Relaxed point defects in AgAlO2 (P63/mmc)

Each is one defect in a periodic cell, named by the atoms that it adds and removes. Nearby atoms may have rearranged, and its site needn't be the most stable one. Unless it was free, the lattice is the bulk crystal's, which may come from another functional.

Si in place of one Al atom (Ag46Al45O92Si, charge +1), relaxed in r2SCAN:
184
Lattice="-10.0797 7.4823 0 8.6398 9.9763 0 0 4.9882 -12.2605" pbc="T T T"
Al -1.441 7.485 -12.259
Al 1.443 7.484 -12.259
Al -5.76 9.977 -12.257
Al -2.877 9.972 -12.258
Al 0.001 9.973 -12.252
Al 2.879 9.972 -12.258
Al -1.441 12.469 -12.259
Al 1.441 12.47 -12.257
Al 4.321 12.471 -12.256
O 0.001 6.545 -11.325
O -4.316 9.138 -11.311
O -1.431 9.121 -11.298
O 1.433 9.121 -11.298
O -5.781 11.639 -11.301
O -2.884 11.632 -11.306
O 0 11.633 -11.305
O 2.883 11.636 -11.305
O -8.73 11.691 -11.33
O 5.773 11.657 -11.301
O -7.221 14.119 -11.319
O -4.33 14.131 -11.313
O -1.441 14.137 -11.309
O 1.446 14.137 -11.307
O 4.343 14.137 -11.3
O 7.292 14.186 -11.33
O -5.763 16.624 -11.311
O -2.879 16.638 -11.315
O -0.002 16.64 -11.314
O 2.888 16.631 -11.312
O 5.783 16.614 -11.319
O -1.44 19.149 -11.323
O 1.429 19.139 -11.302
Ag -2.878 6.65 -9.194
Ag -0.001 6.642 -9.186
Ag -7.201 9.147 -9.191
Ag -4.319 9.144 -9.195
Ag -1.439 9.142 -9.186
Ag 1.44 9.142 -9.186
Ag 4.319 9.144 -9.196
Ag -8.648 11.644 -9.188
Ag -5.762 11.64 -9.189
Ag -2.879 11.639 -9.195
Ag 0 11.639 -9.193
Ag 2.879 11.639 -9.193
Ag 5.761 11.642 -9.19
Ag -7.2 14.132 -9.194
Ag -4.32 14.133 -9.198
Ag -1.44 14.134 -9.199
Ag 1.44 14.134 -9.196
Ag 4.321 14.135 -9.188
Ag 7.208 14.138 -9.188
Ag -2.881 16.628 -9.2
Ag -0.001 16.629 -9.201
Ag 2.881 16.628 -9.197
Ag -1.441 19.124 -9.199
O -1.439 4.157 -7.08
O -2.878 6.65 -7.084
O 0 6.651 -7.077
O 2.878 6.65 -7.084
O -7.2 9.146 -7.086
O -4.321 9.145 -7.086
O -1.439 9.144 -7.082
O 1.44 9.144 -7.081
O 4.32 9.144 -7.086
O -8.64 11.639 -7.08
O -5.762 11.64 -7.084
O -2.881 11.638 -7.086
O 0.001 11.638 -7.085
O 2.882 11.638 -7.085
O 5.761 11.64 -7.086
O -4.321 14.133 -7.087
O -1.439 14.133 -7.09
O 1.442 14.133 -7.086
O 4.323 14.133 -7.083
O -2.88 16.627 -7.091
O 0.001 16.628 -7.091
O 2.881 16.627 -7.087
O -1.439 19.124 -7.089
Al -2.879 4.989 -6.126
Al 0 4.989 -6.122
Al -4.32 7.482 -6.131
Al -1.44 7.483 -6.124
Al 1.441 7.483 -6.124
Al 4.32 7.482 -6.131
Al -8.64 9.976 -6.13
Al -5.76 9.976 -6.131
Al -2.881 9.977 -6.129
Al 0 9.977 -6.127
Al 2.881 9.976 -6.13
Al 5.761 9.975 -6.134
Al -7.2 12.472 -6.127
Al -4.32 12.471 -6.131
Al -1.439 12.47 -6.134
Al 1.441 12.47 -6.132
Al 4.32 12.47 -6.13
Al 7.201 12.47 -6.13
Al -2.879 14.964 -6.137
Al 0.001 14.964 -6.136
Al 2.88 14.965 -6.13
Al -1.439 17.458 -6.139
Al 1.44 17.457 -6.135
O 0 3.323 -5.172
O -4.32 5.82 -5.174
O -1.44 5.819 -5.17
O 1.441 5.819 -5.17
O -5.762 8.313 -5.178
O -2.882 8.314 -5.175
O 0 8.314 -5.172
O 2.882 8.314 -5.174
O -7.2 10.807 -5.175
O -4.321 10.808 -5.176
O -1.441 10.809 -5.176
O 1.442 10.808 -5.175
O 4.323 10.807 -5.177
O 7.201 10.807 -5.181
O -5.759 13.302 -5.175
O -2.879 13.303 -5.18
O 0 13.303 -5.179
O 2.881 13.302 -5.175
O 5.761 13.3 -5.175
O -4.317 15.796 -5.177
O -1.439 15.796 -5.183
O 1.439 15.797 -5.177
O 0 18.29 -5.182
Ag 0.002 3.323 -3.062
Ag -4.32 5.819 -3.064
Ag -1.438 5.817 -3.06
Ag 1.442 5.819 -3.061
Ag -8.647 8.309 -3.073
Ag -5.761 8.312 -3.073
Ag -2.879 8.312 -3.065
Ag 0.001 8.313 -3.062
Ag 2.881 8.314 -3.063
Ag 5.761 8.314 -3.066
Ag -7.2 10.805 -3.07
Ag -4.318 10.807 -3.068
Ag -1.439 10.807 -3.068
Ag 1.44 10.808 -3.066
Ag 4.323 10.807 -3.072
Ag 7.209 10.802 -3.073
Ag -5.759 13.302 -3.065
Ag -2.879 13.305 -3.075
Ag -0.001 13.304 -3.075
Ag 2.88 13.303 -3.066
Ag 5.762 13.3 -3.07
Ag -1.438 15.805 -3.075
Ag 1.439 15.797 -3.066
O -2.867 3.307 -0.958
O -5.782 8.31 -0.961
O -2.885 8.31 -0.954
O 0.002 8.31 -0.952
O -7.212 10.789 -0.959
O -4.322 10.811 -0.956
O -1.439 10.813 -0.956
O 1.445 10.814 -0.955
O 4.342 10.807 -0.96
O -2.872 13.325 -0.964
O -0.008 13.325 -0.964
O 2.877 13.308 -0.95
O 0.001 3.298 -0.939
O -7.222 5.833 -0.942
O -4.327 5.815 -0.949
O -1.438 5.806 -0.947
O 1.441 5.809 -0.946
O 4.324 5.823 -0.95
O -8.73 8.261 -0.933
O 2.891 8.316 -0.948
O 5.782 8.328 -0.941
O 7.29 10.755 -0.932
O -1.44 15.903 -0.933
Si 0.001 0.002 0
Al -7.194 7.482 -0.001
Al -4.322 7.48 0
Al -5.76 9.976 -0.005
Al -2.88 9.976 -0.004
Al 0.002 9.977 -0.002
Al 2.883 9.979 0
Al 5.755 9.977 0
Al -4.318 12.474 -0.003
Al -1.44 12.474 -0.009
Al 1.438 12.475 -0.003
Al 4.322 12.47 -0.004
Al -2.883 14.961 -0.003
Al 0.003 14.961 -0.002

One O vacancy (Ag24Al24O47, charge +2), loosely relaxed in r2SCAN:
95
Lattice="8.6398 4.9882 0 0 9.9763 0 0 0 12.2605" pbc="T T T"
Al 4.359 2.518 0.003
Al 2.916 5.018 0.002
Al 5.773 5.002 0.036
Al 1.439 7.439 0.003
Al 4.276 7.507 0.002
Al 2.861 9.988 0.036
Al 5.718 10.005 0.002
Al 8.636 9.96 0.036
Al 7.194 12.426 0.002
O 2.85 1.701 0.952
O 1.452 4.116 0.955
O 4.336 4.172 0.964
O 2.877 6.654 0.96
O 5.785 6.689 0.953
O 7.181 9.106 0.952
O 1.393 9.155 0.953
O 4.298 9.16 0.961
O 5.757 11.643 0.961
O 8.637 11.62 0.964
O 7.242 14.145 0.955
Ag 8.638 6.654 3.033
Ag 2.86 1.67 3.072
Ag 1.436 4.134 3.07
Ag 4.327 4.164 3.078
Ag 7.218 4.172 3.07
Ag 2.876 6.646 3.077
Ag 5.778 6.661 3.072
Ag 7.198 9.127 3.072
Ag 1.426 9.156 3.072
Ag 4.311 9.152 3.078
Ag 5.761 11.646 3.077
Ag 8.639 11.632 3.078
O 0 1.663 5.217
O 2.873 1.659 5.169
O 1.432 4.153 5.165
O 4.32 4.158 5.169
O 7.199 4.166 5.165
O 5.766 6.647 5.169
O 2.879 6.651 5.17
O 4.319 9.146 5.173
O 7.206 9.142 5.169
O 1.441 9.153 5.17
O 5.759 11.64 5.171
O 8.639 11.638 5.169
Al 0.001 0.01 6.137
Al 1.431 2.489 6.137
Al 4.319 2.493 6.122
Al 2.878 4.989 6.122
Al 5.759 4.989 6.135
Al 1.44 7.484 6.122
Al 4.321 7.481 6.123
Al 7.209 7.478 6.137
Al 2.881 9.976 6.135
Al 5.761 9.976 6.123
Al 8.638 9.977 6.134
Al 7.198 12.472 6.122
O 0.001 3.339 7.104
O 2.876 3.325 7.065
O 5.76 3.325 7.081
O 1.441 5.82 7.08
O 4.318 5.821 7.081
O 7.19 5.813 7.104
O 2.879 8.31 7.082
O 5.763 8.312 7.067
O 1.451 10.802 7.106
O 4.322 10.81 7.082
O 7.198 10.81 7.081
O 8.638 13.306 7.065
Ag 2.902 3.342 9.142
Ag 5.732 8.33 9.142
Ag 8.637 13.277 9.142
Ag 1.433 0.839 9.223
Ag 5.772 3.332 9.19
Ag 1.441 5.808 9.189
Ag 4.326 5.83 9.19
Ag 7.204 5.827 9.222
Ag 2.863 8.318 9.189
Ag 8.637 8.307 9.222
Ag 4.308 10.818 9.19
Ag 7.192 10.798 9.189
O 2.963 3.379 11.257
O 5.801 3.35 11.32
O 1.44 5.775 11.319
O 4.355 5.85 11.32
O 2.834 8.335 11.318
O 5.672 8.366 11.255
O 4.28 10.838 11.319
O 7.192 10.764 11.318
O 8.635 13.206 11.256
O 1.345 0.888 11.426
O 7.289 5.876 11.427
O 8.637 8.21 11.427
Al 1.602 2.591 12.121
Al 7.032 7.58 12.122
Al 8.638 14.778 12.122

One O vacancy (Ag24Al24O47, charge +1, atomic moments summing to 0.6 μB), loosely relaxed in r2SCAN:
95
Lattice="8.6398 4.9882 0 0 9.9763 0 0 0 12.2605" pbc="T T T"
Al 5.768 4.997 0.032
Al 2.867 9.985 0.032
Al 8.637 9.966 0.032
O 5.755 6.68 0.95
O 1.416 9.132 0.95
O 7.173 9.136 0.95
O 2.88 1.692 0.95
O 1.461 4.147 0.951
O 4.332 4.168 0.955
O 2.877 6.653 0.952
O 4.303 9.156 0.954
O 5.758 11.642 0.952
O 8.637 11.625 0.955
O 7.22 14.121 0.951
Ag 8.638 6.653 2.871
Ag 2.86 1.667 3.074
Ag 1.433 4.138 3.075
Ag 4.323 4.162 3.074
Ag 7.212 4.173 3.075
Ag 2.877 6.649 3.072
Ag 5.777 6.656 3.074
Ag 4.315 9.15 3.075
Ag 7.202 9.129 3.074
Ag 1.428 9.158 3.074
Ag 5.76 11.643 3.073
Ag 8.639 11.636 3.074
O -0.001 1.663 5.175
O 1.435 4.16 5.177
O 4.319 4.158 5.175
O 7.195 4.161 5.177
O 5.759 6.647 5.178
O 2.879 6.652 5.176
O 1.443 9.148 5.178
O 4.319 9.146 5.177
O 7.203 9.148 5.178
O 2.879 11.636 5.177
O 5.759 11.641 5.176
O 8.639 11.64 5.175
Al -0.001 0.017 6.121
Al 1.425 2.486 6.121
Al 4.317 2.493 6.126
Al 2.876 4.988 6.126
Al 5.76 4.99 6.136
Al 1.44 7.486 6.126
Al 4.321 7.482 6.127
Al 7.213 7.475 6.121
Al 2.878 9.978 6.136
Al 5.761 9.976 6.126
Al 8.639 9.976 6.135
Al 7.199 12.474 6.126
O -0.001 3.333 7.1
O 2.875 3.324 7.073
O 5.757 3.325 7.086
O 1.439 5.823 7.086
O 4.316 5.819 7.086
O 7.194 5.817 7.1
O -0.001 8.32 7.073
O 2.882 8.312 7.087
O 5.764 8.312 7.074
O 1.445 10.806 7.1
O 4.323 10.808 7.087
O 7.199 10.812 7.086
Ag 1.431 0.84 9.227
Ag 2.89 3.336 9.156
Ag 5.768 3.332 9.189
Ag 1.439 5.813 9.189
Ag 4.323 5.826 9.189
Ag 7.206 5.829 9.227
Ag 2.869 8.319 9.19
Ag 5.745 8.325 9.157
Ag 8.637 8.304 9.226
Ag 4.311 10.815 9.189
Ag 7.196 10.803 9.189
Ag 8.638 13.29 9.156
O 5.787 3.344 11.307
O 2.935 3.361 11.269
O 1.438 5.788 11.307
O 4.346 5.839 11.307
O 2.849 8.331 11.307
O 5.701 8.349 11.269
O 4.29 10.827 11.307
O 7.197 10.778 11.307
O 8.637 13.238 11.269
O 1.357 0.88 11.424
O 7.278 5.868 11.424
O 8.638 8.222 11.424
Al 1.569 2.572 12.185
Al 7.067 7.56 12.185
Al 8.638 14.815 12.185
Al 4.35 2.511 12.257
Al 2.907 5.012 12.257
Al 1.441 7.448 12.258
Al 4.285 7.5 12.257
Al 5.728 10 12.258
Al 7.194 12.436 12.258

One Ag vacancy (Ag23Al24O48, charge -1), relaxed in r2SCAN:
95
Lattice="8.6398 4.9882 0 0 9.9763 0 0 0 12.2605" pbc="T T T"
Al 0.001 0.038 0.029
Al 1.409 2.477 0.029
Al 4.313 2.493 0
Al 2.873 4.985 0
Al 1.439 7.492 0
Al 4.326 7.482 0
Al 7.231 7.465 0.029
Al 5.766 9.974 0
Al 7.2 12.48 0
O 0 1.664 0.928
O 4.317 4.157 0.949
O -0.001 6.656 0.948
O 2.879 6.652 0.949
O 4.322 9.146 0.948
O 5.76 11.641 0.95
O 1.436 4.161 0.955
O 7.194 4.16 0.955
O 5.757 6.648 0.953
O 1.445 9.147 0.954
O 7.202 9.151 0.953
O 2.883 11.636 0.954
Ag 2.816 1.661 3.063
Ag 1.403 4.1 3.062
Ag 4.32 4.158 3.062
Ag 7.232 4.22 3.062
Ag 2.879 6.647 3.062
Ag 5.827 6.649 3.062
Ag 0.002 6.655 3.061
Ag 4.324 9.146 3.062
Ag 7.236 9.089 3.062
Ag 1.414 9.203 3.061
Ag 5.764 11.642 3.063
O 0.003 1.661 5.195
O 1.438 4.161 5.167
O 4.319 4.154 5.174
O 7.196 4.157 5.169
O 5.76 6.646 5.169
O 0.002 6.653 5.174
O 2.882 6.65 5.176
O 1.449 9.145 5.168
O 4.326 9.142 5.175
O 7.205 9.149 5.17
O 2.885 11.633 5.169
O 5.762 11.639 5.176
Al 0.003 0.034 6.093
Al 1.412 2.476 6.093
Al 4.315 2.491 6.124
Al 0.002 4.988 6.127
Al 2.876 4.982 6.123
Al 5.761 4.988 6.126
Al 1.44 7.49 6.123
Al 4.331 7.479 6.124
Al 7.234 7.464 6.093
Al 2.884 9.974 6.126
Al 5.768 9.97 6.124
Al 7.204 12.477 6.124
O 0.003 3.346 7.093
O 2.872 3.319 7.075
O 1.443 5.825 7.079
O 4.316 5.815 7.08
O 7.184 5.807 7.092
O 0.002 8.325 7.075
O 2.888 8.309 7.079
O 5.773 8.307 7.076
O 1.462 10.797 7.091
O 4.328 10.804 7.079
O 7.202 10.813 7.08
O 5.757 13.299 7.078
Ag 0.001 3.331 9.192
Ag 2.872 3.324 9.193
Ag 5.758 3.325 9.192
Ag 1.441 5.824 9.193
Ag 4.318 5.817 9.193
Ag 7.195 5.819 9.192
Ag 0 8.322 9.193
Ag 2.883 8.314 9.192
Ag 5.768 8.311 9.193
Ag 1.446 10.807 9.192
Ag 4.323 10.805 9.192
Ag 7.201 10.812 9.193
O 0.001 3.348 11.291
O 2.87 3.322 11.311
O 5.754 3.324 11.304
O 1.44 5.828 11.305
O 4.314 5.818 11.306
O 7.181 5.81 11.291
O -0.001 8.327 11.311
O 2.885 8.312 11.304
O 5.77 8.309 11.311
O 1.459 10.798 11.29
O 4.325 10.806 11.304
O 7.2 10.816 11.306
Al 0 4.99 12.258
Al 5.759 4.989 12.257
Al 2.88 9.978 12.257

One interstitial O atom (Ag24Al24O49, charge -2), loosely relaxed in r2SCAN:
97
Lattice="8.6398 4.9882 0 0 9.9763 0 0 0 12.2605" pbc="T T T"
O 2.879 1.667 0.935
O 7.074 4.085 0.866
O 1.439 4.173 0.919
O 4.3 4.154 0.918
Al 8.63 4.995 0.858
O 2.884 6.643 0.917
O 5.75 6.655 0.938
O 8.636 6.797 0.868
O 1.552 9.076 0.87
O 4.327 9.143 0.918
O 7.19 9.161 0.918
O 5.743 11.63 0.919
O 8.634 11.634 0.935
O 8.623 4.998 2.634
Ag 2.806 1.621 3.048
Ag 4.214 4.107 3.033
Ag 1.453 4.279 3.033
Ag 2.98 6.591 3.032
Ag 5.841 6.604 3.048
Ag 4.42 9.089 3.033
Ag 7.192 9.26 3.033
Ag 5.659 11.568 3.033
Ag 8.639 11.721 3.046
Ag 0.008 2.058 3.137
Ag 1.762 8.958 3.129
Ag 6.865 13.928 3.136
O 4.316 4.148 5.166
O 1.444 4.167 5.165
O 2.896 6.644 5.166
O 5.779 6.641 5.176
O 0.004 6.664 5.176
O 4.335 9.136 5.166
O 7.206 9.154 5.166
O 2.871 11.63 5.178
O 5.753 11.632 5.164
O 0.005 1.679 5.271
O 1.463 9.133 5.265
O 7.188 14.121 5.27
Al 1.436 2.491 6.144
Al 0.005 5.001 6.111
Al 2.885 4.987 6.112
Al 5.77 4.979 6.144
Al 1.45 7.487 6.142
Al 4.338 7.473 6.111
Al 7.214 7.48 6.144
Al 0.005 9.974 6.14
Al 2.881 9.967 6.143
Al 5.765 9.974 6.112
Al 4.312 12.461 6.112
Al 7.201 12.476 6.143
O 2.876 3.327 7.067
O 0.006 3.369 7.088
O 1.452 5.823 7.067
O 4.327 5.809 7.068
O 7.193 5.824 7.122
O 0.007 8.298 7.119
O 2.924 8.289 7.087
O 5.773 8.314 7.068
O 1.458 10.811 7.121
O 4.324 10.797 7.068
O 7.198 10.812 7.067
O 5.726 13.276 7.087
Ag 1.434 0.828 9.214
Ag 0 3.341 9.169
Ag 2.873 3.325 9.18
Ag 5.746 3.316 9.169
Ag 1.441 5.826 9.18
Ag 4.324 5.815 9.181
Ag 7.205 5.816 9.216
Ag 0 8.317 9.21
Ag 2.893 8.306 9.17
Ag 5.766 8.311 9.181
Ag 4.315 10.802 9.18
Ag 7.197 10.812 9.18
O 1.553 0.901 11.249
O 5.709 3.299 11.241
O 2.918 8.289 11.242
O 8.635 8.369 11.241
O 8.635 13.16 11.244
O 2.881 3.345 11.281
O 1.447 5.805 11.28
O 4.297 5.818 11.282
O 7.077 5.89 11.252
O 5.748 8.331 11.282
O 4.332 10.805 11.281
O 7.18 10.792 11.281
Al 1.433 2.494 12.179
Al 4.306 2.49 12.239
Al 2.875 4.99 12.238
Al 5.758 4.988 12.181
Al 1.432 7.485 12.18
Al 4.322 7.479 12.241
Al 7.196 7.482 12.182
Al 2.871 9.978 12.181
Al 5.753 9.977 12.238
Al 8.634 9.987 12.239
Al 7.196 12.474 12.178

One interstitial O atom (Ag24Al24O49, charge -1, atomic moments summing to 0.9 μB), loosely relaxed in r2SCAN:
97
Lattice="8.6398 4.9882 0 0 9.9763 0 0 0 12.2605" pbc="T T T"
Al 8.601 5.01 0.399
O 2.885 1.674 0.94
O 0.027 1.863 0.915
O 1.447 4.197 0.92
O 4.289 4.153 0.924
O 2.889 6.645 0.92
O 1.538 9.089 0.918
O 4.329 9.14 0.92
O 7.188 9.175 0.924
O 5.729 11.613 0.92
O 8.632 11.63 0.941
O 7.04 14.01 0.915
O 5.751 6.656 0.951
O 8.448 5.096 2.437
Ag 4.24 4.142 3.041
Ag 1.47 4.279 3.036
Ag 2.939 6.649 3.042
Ag 4.352 9.093 3.041
Ag 7.174 9.222 3.041
Ag 5.67 11.55 3.036
Ag 0.067 2.025 3.096
Ag 5.826 6.611 3.059
Ag 0.003 6.684 3.052
Ag 1.612 9.047 3.11
Ag 2.853 11.619 3.052
Ag 6.916 13.893 3.096
O 0.017 1.668 5.223
O 4.327 4.146 5.162
O 1.45 4.16 5.159
O 2.898 6.642 5.172
O 5.785 6.635 5.179
O 0.011 6.656 5.174
O 1.463 9.13 5.239
O 4.336 9.131 5.172
O 7.212 9.142 5.162
O 2.88 11.625 5.174
O 5.761 11.627 5.159
O 7.202 14.114 5.223
Al 1.446 2.485 6.138
Al 0.011 4.99 6.112
Al 2.892 4.983 6.113
Al 5.779 4.976 6.138
Al 1.454 7.48 6.142
Al 4.34 7.469 6.117
Al 7.219 7.47 6.138
Al 0.012 9.968 6.147
Al 2.888 9.963 6.142
Al 5.769 9.967 6.113
Al 4.322 12.458 6.111
Al 7.209 12.468 6.138
O 0.012 3.346 7.08
O 2.885 3.322 7.064
O 1.453 5.813 7.07
O 4.334 5.804 7.072
O 7.208 5.813 7.121
O 0.01 8.295 7.119
O 2.917 8.291 7.09
O 5.78 8.307 7.072
O 1.46 10.806 7.119
O 4.332 10.797 7.07
O 7.204 10.803 7.064
O 5.746 13.279 7.08
Ag 0.003 3.338 9.169
Ag 2.875 3.321 9.172
Ag 1.445 5.826 9.177
Ag 4.334 5.812 9.18
Ag 0.003 8.322 9.242
Ag 2.893 8.305 9.178
Ag 5.773 8.304 9.18
Ag 1.433 10.8 9.242
Ag 4.315 10.799 9.177
Ag 7.2 10.812 9.172
Ag 5.75 13.292 9.168
Ag 7.223 5.805 9.264
O 5.712 3.304 11.247
O 8.635 8.367 11.248
O 1.446 0.85 11.335
O 2.873 3.338 11.275
O 1.441 5.834 11.276
O 4.326 5.818 11.283
O 2.907 8.298 11.257
O 5.764 8.309 11.283
O 4.308 10.8 11.276
O 7.186 10.808 11.275
O 8.627 13.287 11.335
O 7.209 5.815 11.384
Al 1.444 2.52 12.209
Al 4.304 2.488 12.237
Al 2.876 5.001 12.234
Al 5.743 4.976 12.235
Al 1.439 7.494 12.224
Al 4.324 7.48 12.246
Al 7.202 7.504 12.235
Al 2.869 9.972 12.224
Al 5.747 9.974 12.233
Al 8.637 9.994 12.238
Al 7.18 12.455 12.209

One interstitial Ag atom (Ag25Al24O48, charge +1), loosely relaxed in r2SCAN:
97
Lattice="8.6398 4.9882 0 0 9.9763 0 0 0 12.2605" pbc="T T T"
O 2.91 1.683 0.931
O 1.435 4.142 0.949
O 7.213 4.169 0.946
O 2.876 6.634 0.95
O 5.743 6.66 0.944
O 8.597 6.678 0.907
O 1.441 9.104 0.92
O 7.181 9.156 0.944
O 8.636 11.626 0.948
O 4.331 4.165 0.952
O 4.305 9.153 0.951
O 5.771 11.65 0.953
Ag 1.372 0.833 2.39
Ag 4.514 4.265 3.047
Ag 2.88 6.394 3.046
Ag 5.532 6.755 3.041
Ag 6.982 9.29 3.042
Ag 8.631 11.419 3.044
Ag 5.957 11.773 3.049
Ag 1.434 4.004 3.053
Ag 7.344 4.245 3.052
Ag 4.189 9.22 3.054
Ag 1.469 8.535 3.246
Ag 3.368 11.913 3.219
Ag 8.088 6.994 3.273
O 1.444 4.14 5.162
O 4.334 4.157 5.152
O 7.222 4.169 5.162
O 0.01 6.646 5.152
O 2.879 6.645 5.154
O 5.764 6.66 5.154
O 7.196 9.144 5.155
O 4.31 9.154 5.161
O 2.887 11.641 5.242
O 5.768 11.65 5.153
O 0.011 1.662 5.263
O 1.447 9.148 5.253
Al 0.004 4.99 6.119
Al 2.885 4.989 6.119
Al 5.765 4.991 6.119
Al 4.325 7.482 6.12
Al 5.766 9.978 6.12
Al 7.206 12.472 6.119
Al 1.448 2.498 6.161
Al 1.446 7.478 6.164
Al 7.201 7.486 6.169
Al 0.005 9.976 6.162
Al 2.889 9.977 6.16
Al 4.329 12.474 6.159
O 2.893 3.349 7.089
O 5.767 3.329 7.067
O 0 3.352 7.092
O 1.444 5.817 7.069
O 4.325 5.819 7.062
O 7.181 5.813 7.093
O 2.903 8.297 7.09
O 5.761 8.317 7.071
O 1.451 10.808 7.122
O 4.349 10.803 7.089
O 7.205 10.81 7.062
O 8.629 13.286 7.09
Ag 1.443 0.834 9.209
Ag 2.885 3.336 9.19
Ag 5.764 3.329 9.186
Ag 1.441 5.817 9.187
Ag 4.319 5.82 9.18
Ag 7.187 5.821 9.188
Ag 2.884 8.307 9.19
Ag 5.756 8.318 9.187
Ag 8.635 8.324 9.188
Ag 4.33 10.809 9.19
Ag 7.199 10.81 9.18
Ag 8.635 13.292 9.189
O 1.441 0.833 11.312
O 2.887 3.335 11.295
O 5.762 3.331 11.302
O 1.436 5.814 11.302
O 4.315 5.819 11.298
O 7.18 5.822 11.287
O 2.883 8.3 11.292
O 5.748 8.32 11.3
O 8.627 8.33 11.287
O 4.329 10.813 11.296
O 7.196 10.812 11.299
O 8.633 13.289 11.291
Al 1.434 2.523 12.203
Al 4.331 2.503 12.245
Al 2.879 4.987 12.247
Al 5.755 4.993 12.245
Al 8.613 4.978 12.196
Al 1.438 7.466 12.242
Al 4.314 7.481 12.247
Al 7.18 7.494 12.238
Al 2.9 9.963 12.209
Al 5.757 9.982 12.246
Al 8.633 9.977 12.246
Al 7.198 12.471 12.247

One interstitial Al atom (Ag24Al25O48, charge +3), loosely relaxed in r2SCAN:
97
Lattice="8.6398 4.9882 0 0 9.9763 0 0 0 12.2605" pbc="T T T"
Al 1.464 2.535 0.023
Al 0.003 4.985 0.021
Al 2.882 4.987 0.022
Al 5.717 4.987 0.024
Al 1.465 7.441 0.021
Al 4.32 7.482 0.02
Al 7.18 7.52 0.024
Al 2.929 9.973 0.021
Al 5.761 9.974 0.022
Al 7.179 12.428 0.022
Al 4.324 12.47 0.021
O 0.002 1.702 1.042
O 4.317 4.148 0.981
O 1.439 4.165 0.98
O 2.89 6.649 0.979
O 5.796 6.63 0.962
O 0.002 6.689 0.959
O 1.477 9.123 1.038
O 4.327 9.136 0.979
O 7.205 9.151 0.981
O 2.847 11.617 0.957
O 5.753 11.635 0.979
O 7.165 14.11 1.043
Al 0.002 9.974 1.406
Ag 2.872 1.658 3.084
Ag 4.28 4.141 3.095
Ag 1.449 4.201 3.092
Ag 2.914 6.621 3.093
Ag 5.767 6.646 3.087
Ag 0 6.658 3.085
Ag 4.363 9.129 3.093
Ag 7.192 9.187 3.094
Ag 5.726 11.609 3.092
Ag -0.001 1.81 3.201
Ag 7.071 4.083 3.201
Ag 1.57 9.069 3.201
O 2.877 1.664 5.187
O 1.435 4.158 5.193
O 4.317 4.157 5.194
O 7.195 4.157 5.229
O 2.878 6.653 5.194
O 5.756 6.652 5.189
O 8.636 6.654 5.229
O 1.437 9.145 5.229
O 4.316 9.144 5.194
O 7.198 9.146 5.194
O 5.756 11.641 5.193
O 8.636 11.64 5.187
Al 8.636 4.989 6.15
Al 2.892 9.978 6.15
Al 1.445 2.509 6.151
Al 4.317 2.495 6.15
Al 2.876 4.99 6.152
Al 5.741 4.99 6.153
Al 1.444 7.47 6.15
Al 4.317 7.483 6.151
Al 7.188 7.497 6.152
Al 5.756 9.977 6.152
Al 8.637 9.977 6.15
Al 7.189 12.458 6.152
O 1.438 0.833 7.073
O 2.879 3.325 7.109
O 5.756 3.326 7.114
O 1.435 5.82 7.109
O 4.317 5.822 7.109
O 7.197 5.821 7.075
O 2.877 8.315 7.113
O 5.755 8.313 7.109
O 8.637 8.315 7.114
O 4.317 10.811 7.109
O 7.199 10.808 7.109
O 8.637 13.302 7.074
Ag 1.566 0.905 9.104
Ag 7.073 5.892 9.107
Ag 0 8.169 9.105
Ag 5.766 3.329 9.216
Ag 2.912 3.353 9.21
Ag 1.446 5.778 9.209
Ag 4.277 5.834 9.21
Ag 2.872 8.317 9.214
Ag 5.725 8.341 9.21
Ag 8.639 8.306 9.216
Ag 4.358 10.822 9.208
Ag 7.191 10.764 9.211
Al 0.002 9.975 10.911
O 0.001 3.282 11.342
O 2.891 3.325 11.326
O 1.439 5.81 11.323
O 4.318 5.824 11.327
O 7.166 5.839 11.266
O 0.002 8.268 11.262
O 2.845 8.333 11.34
O 5.755 8.312 11.326
O 1.48 10.829 11.264
O 4.327 10.813 11.324
O 7.205 10.797 11.326
O 5.799 13.322 11.343
